Relaxed surfaces of AlSbGd2O7 (Imma)

Miller indices refer to the conventional cell with roughly a = 7.2 Å, b = 7.1 Å, c = 10.1 Å. A slab's termination, or an adsorbate's site, needn't be the most stable one. Unless it was free, the lattice is the bulk crystal's, which may come from another functional.

A (101) slab (4 Al, 8 Gd, 28 O and 4 Sb atoms), relaxed in r2SCAN with the first 18 atoms held:
44
Lattice="7.1767 0 0 3.5884 6.2367 0 0 0 25.7143" pbc="T T F"
O 5.383 1.42 11.231
O 3.926 3.903 11.204
O 6.839 3.903 11.204
Al 3.588 2.029 11.666
Al 7.177 2.029 11.666
Sb 5.383 5.147 11.666
Gd 8.971 5.147 11.666
O 0.338 0.155 12.127
O 3.251 0.155 12.127
O 1.794 2.638 12.1
O 3.926 2.202 13.588
O 6.839 2.202 13.588
O 5.383 4.779 13.628
O 8.971 5.137 13.884
Gd 1.794 3.043 14.614
Sb 5.383 3.043 14.614
Gd 3.588 6.161 14.614
Gd 7.177 6.161 14.614
O 0.236 0.139 7.825
O 3.353 0.14 7.825
O 1.797 2.861 7.776
O 5.383 3.093 8.011
Sb 1.797 1.076 8.637
Gd 7.179 4.119 8.649
Gd 3.589 4.117 8.658
Gd 5.382 1.084 8.867
O 8.972 5.166 9.52
O 3.239 1.858 9.808
O 7.528 1.855 9.806
O 5.381 5.568 9.755
O 1.794 0.954 15.546
O 3.893 3.909 15.602
O 6.872 3.909 15.602
O 5.382 1.322 15.685
O 8.971 3.601 17.297
O 7.488 5.943 17.295
O 10.454 5.943 17.295
Al 3.637 4.059 17.411
Al 7.128 4.059 17.411
Gd 1.794 0.872 17.721
Sb 5.383 1.033 17.672
O 5.383 4.653 17.874
O 3.849 2.262 17.995
O 6.916 2.262 17.995

A (010) slab (6 Al, 12 Gd, 42 O and 6 Sb atoms), relaxed in r2SCAN with the first 26 atoms held:
66
Lattice="7.2449 0 0 0 10.1536 0 0 0 26.1451" pbc="T T F"
Al 0 0 11.278
Gd 3.622 0 11.278
Gd 0 5.077 11.278
Al 3.622 5.077 11.278
O 2.159 6.334 11.616
O 5.086 6.334 11.616
O 1.464 8.896 11.616
O 5.781 8.896 11.616
O 0 0.748 13.073
O 3.622 1.258 13.073
Gd 1.811 2.538 13.073
Gd 5.434 2.538 13.073
O 0 3.819 13.073
O 3.622 4.329 13.073
O 0 6.775 13.073
Sb 1.811 7.615 13.073
Sb 5.434 7.615 13.073
O 3.622 8.456 13.073
O 2.159 6.334 14.529
O 5.086 6.334 14.529
O 1.464 8.896 14.529
O 5.781 8.896 14.529
Al 0 0 14.867
Gd 3.622 0 14.867
Gd 0 5.077 14.867
Al 3.622 5.077 14.867
O 1.612 9.3 7.391
Gd 3.492 0.431 7.692
O 4.316 3.073 7.924
O 5.921 0.892 8
O 1.48 1.578 8.002
Al 0.315 0.134 8.101
O 3.743 9.082 9.265
Sb 5.403 2.498 9.358
Gd 1.829 7.634 9.442
O 7.235 3.362 9.476
O 0.01 6.422 9.531
Sb 1.771 2.555 9.61
O 3.6 6.167 9.566
Gd 5.354 7.482 9.643
O 0.091 9.409 9.585
O 3.509 1.597 9.725
O 5.783 1.276 10.898
O 5.046 3.827 10.855
O 2.17 3.909 10.891
O 1.381 1.313 11.027
O 1.408 1.261 15.091
O 5.748 1.253 15.241
O 5.012 3.844 15.288
O 2.151 3.836 15.358
O 0.065 9.449 16.535
O 3.5 1.728 16.614
Sb 1.639 2.396 16.599
O 7.179 3.351 16.616
O 3.687 6.107 16.614
O 0.058 6.387 16.609
Gd 5.498 7.597 16.64
Sb 5.378 2.528 16.654
Gd 1.94 7.532 16.716
O 3.743 9.048 16.722
O 1.286 1.337 18.148
Al 0.291 9.812 18.223
O 5.305 1.978 18.424
Gd 3.818 0.026 18.552
O 1.787 8.949 18.661
O 5.86 9.319 18.712

A (100) slab (6 Al, 12 Gd, 42 O and 6 Sb atoms), relaxed in r2SCAN with the first 22 atoms held:
66
Lattice="7.1767 0 0 0 10.1536 0 0 0 24.7836" pbc="T T F"
O 0.338 3.819 11.312
O 3.251 3.819 11.312
O 3.926 6.334 11.312
O 6.839 6.334 11.312
Sb 1.794 2.538 11.66
Gd 5.383 2.538 11.66
Gd 1.794 7.615 11.66
Sb 5.383 7.615 11.66
O 0.338 1.258 12.007
O 3.251 1.258 12.007
O 3.926 8.896 12.007
O 6.839 8.896 12.007
Al 0 0 13.471
Al 3.588 0 13.471
O 5.383 0.748 13.471
O 1.794 3.379 13.471
O 5.383 3.819 13.471
Gd 0 5.077 13.471
Gd 3.588 5.077 13.471
O 1.794 6.335 13.471
O 5.383 6.775 13.471
O 1.794 9.406 13.471
O 0.275 1.442 7.647
O 3.314 1.443 7.646
O 3.864 8.712 7.646
O 6.902 8.711 7.647
Sb 1.794 2.563 8.131
Gd 5.382 2.896 8.15
Gd 1.794 7.258 8.15
Sb 5.382 7.591 8.131
O 0.384 3.867 8.456
O 3.204 3.867 8.457
O 3.972 6.287 8.456
O 6.792 6.287 8.457
Gd 0 0 9.534
Gd 3.589 0 9.534
O 5.383 1.362 9.695
O 1.794 8.792 9.695
O 1.794 1.638 9.856
O 5.383 4.308 9.872
Al 0 5.077 9.883
Al 3.588 5.077 9.883
O 1.794 5.846 9.872
O 5.383 8.516 9.856
O 0.339 1.233 14.896
O 3.25 1.233 14.896
O 3.927 8.921 14.896
O 6.838 8.921 14.896
Gd 5.383 2.358 15.214
Gd 1.794 7.796 15.214
Sb 1.794 2.483 15.377
Sb 5.383 7.67 15.377
O 0.245 3.748 15.586
O 3.343 3.748 15.586
O 3.833 6.405 15.587
O 6.931 6.405 15.587
Al -0.001 5.076 16.788
Al 3.588 5.076 16.788
Gd 0 0 16.942
Gd 3.588 0 16.942
O 5.382 1.262 17.087
O 1.794 1.624 17.115
O 5.383 8.53 17.115
O 1.794 8.892 17.086
O 5.382 4.829 17.193
O 1.794 5.321 17.192

A (301) slab (10 Al, 20 Gd, 70 O and 10 Sb atoms), relaxed in r2SCAN with the first 44 atoms held:
110
Lattice="7.1767 0 0 3.5884 15.6553 0 0 0 26.9797" pbc="T T F"
O 5.383 3.373 11.434
Al 3.588 4.101 11.607
Al 7.177 4.101 11.607
Gd 5.383 11.929 11.607
Sb 8.971 11.929 11.607
O 1.794 4.829 11.78
O 3.251 13.094 12.241
O 7.514 13.094 12.241
O 5.383 7.388 12.389
O 1.794 7.816 12.491
O 3.251 2.539 12.74
O 7.514 2.539 12.74
Sb 1.794 1.212 12.782
Gd 5.383 1.212 12.782
Gd 3.588 9.04 12.782
Gd 7.177 9.04 12.782
O 3.926 15.541 12.823
O 6.839 15.541 12.823
O 5.383 10.263 13.073
O 8.971 10.692 13.175
O 3.926 4.986 13.322
O 6.839 4.986 13.322
O 5.383 13.251 13.783
Gd 1.794 6.151 13.957
Sb 5.383 6.151 13.957
Al 3.588 13.979 13.957
Al 7.177 13.979 13.957
O 8.971 14.707 14.13
O 3.926 7.317 14.591
O 6.839 7.317 14.591
O 1.794 1.611 14.738
O 5.383 2.039 14.84
Gd 3.588 3.263 15.131
Gd 7.177 3.263 15.131
Gd 5.383 11.09 15.131
Sb 8.971 11.09 15.131
O 3.251 12.417 15.09
O 7.514 12.417 15.09
O 3.251 9.764 15.173
O 7.514 9.764 15.173
O 1.794 4.486 15.422
O 5.383 4.915 15.524
O 3.926 14.864 15.672
O 6.839 14.864 15.672
O 1.795 3.39 7.691
O 5.383 3.68 7.813
O 3.322 13.655 7.889
O 7.443 13.655 7.888
O 3.242 11.104 8.135
O 7.522 11.103 8.135
Gd 5.382 12.274 8.065
Sb 8.97 12.471 8.107
Gd 3.573 4.856 8.257
Gd 7.193 4.856 8.257
O 1.795 6.166 8.326
O 5.383 6.513 8.412
O 0.253 0.927 8.704
O 3.337 0.927 8.705
Sb 1.794 2.085 9.137
Gd 5.382 2.167 9.359
O 8.971 9.195 9.403
O 5.381 10.44 9.384
Al 3.488 9.859 9.48
Al 7.278 9.858 9.48
O 5.383 13.414 9.936
O 3.242 3.241 9.952
O 7.523 3.241 9.951
O 8.971 13.041 9.989
Gd 3.614 14.862 10.088
Gd 7.15 14.863 10.093
Gd 1.794 7.026 10.293
Sb 5.383 6.955 10.292
O 3.948 8.317 10.398
O 6.817 8.318 10.397
O 3.911 5.672 10.534
O 6.854 5.673 10.535
O 5.383 0.294 10.722
O 1.794 0.817 10.811
O 3.298 10.77 11.063
O 7.467 10.77 11.062
Gd 5.382 0.159 16.116
O 1.794 7.444 16.166
Al 7.181 8.249 16.282
Al 3.586 8.25 16.282
Sb 1.794 0.31 16.378
O 5.382 8.913 16.504
O 3.332 1.523 16.942
O 7.433 1.523 16.942
O 8.971 11.548 17.05
O 5.382 11.781 17.252
Sb 5.382 5.412 17.388
Gd 1.794 5.63 17.41
O 3.937 6.67 17.427
O 6.828 6.67 17.427
Gd 3.601 13.184 17.506
Gd 7.164 13.184 17.506
O 3.848 4.156 17.637
O 6.917 4.157 17.637
O 8.97 14.345 17.756
O 5.382 14.699 17.899
O 3.205 9.118 17.964
O 7.56 9.118 17.964
Al 3.598 2.525 18.409
Al 7.167 2.525 18.409
Gd 5.383 10.027 18.477
Sb 8.971 10.354 18.572
O 5.382 2.253 18.813
O 1.794 2.763 18.881
O 3.333 11.365 19.246
O 7.432 11.364 19.246
